Relaxed structures: RbKH2I4

A uniaxial stress strained RbKH2I4 along [100]. Positive strain is tensile. The atoms and the rest of the lattice relaxed, so that the only stress is the imposed one.

RbKH2I4 (I422), relaxed in HSE06 (VASP):
{"group": "I422", "cell": {"a": 8.156, "c": 27.308}, "sites": [["H", "4d", 0, 0.5, 0.25], ["H", "8f", 0, 0.5, 0.0833], ["I", "8j", 0.1652, 0.3348, 0.25], ["I", "16k", 0.1601, 0.3297, 0.5833], ["K", "2b", 0, 0, 0.5], ["K", "4e", 0, 0, 0.3329], ["Rb", "2a", 0, 0, 0], ["Rb", "4e", 0, 0, 0.166]]}

RbKH2I4 (I422), relaxed in PBEsol (GPAW):
{"group": "I422", "cell": {"a": 7.964, "c": 26.482}, "sites": [["H", "4d", 0, 0.5, 0.25], ["H", "8f", 0, 0.5, 0.0833], ["I", "8j", 0.1701, 0.3299, 0.25], ["I", "16k", 0.1646, 0.3245, 0.5833], ["K", "2b", 0, 0, 0.5], ["K", "4e", 0, 0, 0.3326], ["Rb", "2a", 0, 0, 0], ["Rb", "4e", 0, 0, 0.1657]]}

RbKH2I4 (I422), relaxed in r2SCAN (VASP):
{"group": "I422", "cell": {"a": 8.124, "c": 26.581}, "sites": [["H", "4d", 0, 0.5, 0.25], ["H", "8f", 0, 0.5, 0.0833], ["I", "8j", 0.1664, 0.3336, 0.25], ["I", "16k", 0.1611, 0.3283, 0.5833], ["K", "2b", 0, 0, 0.5], ["K", "4e", 0, 0, 0.3327], ["Rb", "2a", 0, 0, 0], ["Rb", "4e", 0, 0, 0.1657]]}

RbKH2I4 (I422), -1.5% uniaxial strain along [100], relaxed in HSE06 (VASP):
{"group": "I222", "cell": {"a": 8.034, "b": 8.222, "c": 27.399}, "sites": [["H", "4j", 0, 0.5, 0.0834], ["H", "4j", 0, 0.5, 0.2493], ["H", "4j", 0, 0.5, 0.4169], ["I", "8k", 0.1616, 0.3304, 0.5832], ["I", "8k", 0.1671, 0.3356, 0.2494], ["I", "8k", 0.1718, 0.3403, 0.9166], ["K", "2c", 0, 0, 0.5], ["K", "4i", 0, 0, 0.3329], ["Rb", "2a", 0, 0, 0], ["Rb", "4i", 0, 0, 0.166]]}

RbKH2I4 (I422), -1.5% uniaxial strain along [100], relaxed in PBEsol (GPAW):
{"group": "I222", "cell": {"a": 7.845, "b": 8.018, "c": 26.588}, "sites": [["H", "4i", 0, 0, 0.0832], ["H", "4i", 0, 0, 0.2504], ["H", "4i", 0, 0, 0.4167], ["I", "8k", 0.1658, 0.1755, 0.9168], ["I", "8k", 0.1714, 0.1702, 0.2504], ["I", "8k", 0.1766, 0.1649, 0.5833], ["K", "2d", 0, 0.5, 0], ["K", "4j", 0, 0.5, 0.1674], ["Rb", "2b", 0, 0.5, 0.5], ["Rb", "4j", 0, 0.5, 0.3343]]}

RbKH2I4 (I422), -1.5% uniaxial strain along [100], relaxed in r2SCAN (VASP):
{"group": "I222", "cell": {"a": 8.002, "b": 8.178, "c": 26.688}, "sites": [["H", "4i", 0, 0, 0.0832], ["H", "4i", 0, 0, 0.2504], ["H", "4i", 0, 0, 0.4167], ["I", "8k", 0.1622, 0.1717, 0.9168], ["I", "8k", 0.1678, 0.1664, 0.2504], ["I", "8k", 0.1729, 0.1613, 0.5833], ["K", "2d", 0, 0.5, 0], ["K", "4j", 0, 0.5, 0.1673], ["Rb", "2b", 0, 0.5, 0.5], ["Rb", "4j", 0, 0.5, 0.3343]]}

RbKH2I4 (I422), +1.5% uniaxial strain along [100], relaxed in HSE06 (VASP):
{"group": "I222", "cell": {"a": 8.095, "b": 8.279, "c": 27.24}, "sites": [["H", "4i", 0, 0, 0.0834], ["H", "4i", 0, 0, 0.2493], ["H", "4i", 0, 0, 0.4169], ["I", "8k", 0.1604, 0.1687, 0.4169], ["I", "8k", 0.166, 0.1634, 0.7506], ["I", "8k", 0.1708, 0.1586, 0.0834], ["K", "2b", 0, 0.5, 0.5], ["K", "4j", 0, 0.5, 0.333], ["Rb", "2d", 0, 0.5, 0], ["Rb", "4j", 0, 0.5, 0.166]]}

RbKH2I4 (I422), +1.5% uniaxial strain along [100], relaxed in PBEsol (GPAW):
{"group": "I222", "cell": {"a": 7.912, "b": 8.084, "c": 26.39}, "sites": [["H", "4i", 0, 0, 0.0833], ["H", "4i", 0, 0, 0.2496], ["H", "4i", 0, 0, 0.4168], ["I", "8k", 0.1643, 0.1743, 0.4168], ["I", "8k", 0.1701, 0.1689, 0.7504], ["I", "8k", 0.1754, 0.1635, 0.0833], ["K", "2b", 0, 0.5, 0.5], ["K", "4j", 0, 0.5, 0.3327], ["Rb", "2d", 0, 0.5, 0], ["Rb", "4j", 0, 0.5, 0.1657]]}

RbKH2I4 (I422), +1.5% uniaxial strain along [100], relaxed in r2SCAN (VASP):
{"group": "I222", "cell": {"a": 8.074, "b": 8.246, "c": 26.472}, "sites": [["H", "4j", 0, 0.5, 0.0831], ["H", "4j", 0, 0.5, 0.2506], ["H", "4j", 0, 0.5, 0.4166], ["I", "8k", 0.1607, 0.3295, 0.0831], ["I", "8k", 0.1664, 0.3349, 0.7495], ["I", "8k", 0.1716, 0.3401, 0.4166], ["K", "2a", 0, 0, 0], ["K", "4i", 0, 0, 0.1672], ["Rb", "2c", 0, 0, 0.5], ["Rb", "4i", 0, 0, 0.3342]]}

RbKH2I4 (I422), +3% uniaxial strain along [100], relaxed in HSE06 (VASP):
{"group": "I222", "cell": {"a": 8.035, "b": 8.401, "c": 27.201}, "sites": [["H", "4j", 0, 0.5, 0.0832], ["H", "4j", 0, 0.5, 0.2511], ["H", "4j", 0, 0.5, 0.4166], ["I", "8k", 0.1607, 0.333, 0.0832], ["I", "8k", 0.1666, 0.3383, 0.7489], ["I", "8k", 0.1713, 0.3429, 0.4167], ["K", "2a", 0, 0, 0], ["K", "4i", 0, 0, 0.1669], ["Rb", "2c", 0, 0, 0.5], ["Rb", "4i", 0, 0, 0.3339]]}

RbKH2I4 (I422), +3% uniaxial strain along [100], relaxed in PBEsol (GPAW):
{"group": "I222", "cell": {"a": 7.863, "b": 8.203, "c": 26.294}, "sites": [["H", "4i", 0, 0, 0.0834], ["H", "4i", 0, 0, 0.2491], ["H", "4i", 0, 0, 0.4169], ["I", "8k", 0.1639, 0.1732, 0.4169], ["I", "8k", 0.17, 0.1676, 0.7509], ["I", "8k", 0.1752, 0.1625, 0.0834], ["K", "2b", 0, 0.5, 0.5], ["K", "4j", 0, 0.5, 0.3327], ["Rb", "2d", 0, 0.5, 0], ["Rb", "4j", 0, 0.5, 0.1658]]}

RbKH2I4 (I422), +3% uniaxial strain along [100], relaxed in r2SCAN (VASP):
{"group": "I222", "cell": {"a": 8.024, "b": 8.368, "c": 26.392}, "sites": [["H", "4i", 0, 0, 0.0833], ["H", "4i", 0, 0, 0.2492], ["H", "4i", 0, 0, 0.4168], ["I", "8k", 0.1604, 0.1694, 0.4168], ["I", "8k", 0.1663, 0.1639, 0.7508], ["I", "8k", 0.1714, 0.1589, 0.0833], ["K", "2b", 0, 0.5, 0.5], ["K", "4j", 0, 0.5, 0.3328], ["Rb", "2d", 0, 0.5, 0], ["Rb", "4j", 0, 0.5, 0.1658]]}

RbKH2I4 (I422), +3% uniaxial strain along [100], other dimensions held, relaxed in HSE06 (VASP):
{"group": "I222", "cell": {"a": 8.156, "b": 8.401, "c": 27.309}, "sites": [["H", "4i", 0, 0, 0.0835], ["H", "4i", 0, 0, 0.249], ["H", "4i", 0, 0, 0.4169], ["I", "8k", 0.1593, 0.1665, 0.4169], ["I", "8k", 0.1651, 0.1611, 0.751], ["I", "8k", 0.1698, 0.1564, 0.0834], ["K", "2b", 0, 0.5, 0.5], ["K", "4j", 0, 0.5, 0.3332], ["Rb", "2d", 0, 0.5, 0], ["Rb", "4j", 0, 0.5, 0.1662]]}

RbKH2I4 (I422), +3% uniaxial strain along [100], other dimensions held, relaxed in PBEsol (GPAW):
{"group": "I222", "cell": {"a": 7.964, "b": 8.203, "c": 26.482}, "sites": [["H", "4i", 0, 0, 0.0833], ["H", "4i", 0, 0, 0.2494], ["H", "4i", 0, 0, 0.4168], ["I", "8k", 0.1631, 0.1724, 0.4168], ["I", "8k", 0.1689, 0.167, 0.7506], ["I", "8k", 0.1742, 0.1617, 0.0833], ["K", "2b", 0, 0.5, 0.5], ["K", "4j", 0, 0.5, 0.3328], ["Rb", "2d", 0, 0.5, 0], ["Rb", "4j", 0, 0.5, 0.1658]]}

RbKH2I4 (I422), +3% uniaxial strain along [100], other dimensions held, relaxed in r2SCAN (VASP):
{"group": "I222", "cell": {"a": 8.124, "b": 8.368, "c": 26.577}, "sites": [["H", "4j", 0, 0.5, 0.083], ["H", "4j", 0, 0.5, 0.2509], ["H", "4j", 0, 0.5, 0.4165], ["I", "8k", 0.1596, 0.3314, 0.0831], ["I", "8k", 0.1655, 0.3368, 0.7492], ["I", "8k", 0.1705, 0.3418, 0.4166], ["K", "2a", 0, 0, 0], ["K", "4i", 0, 0, 0.1671], ["Rb", "2c", 0, 0, 0.5], ["Rb", "4i", 0, 0, 0.3341]]}
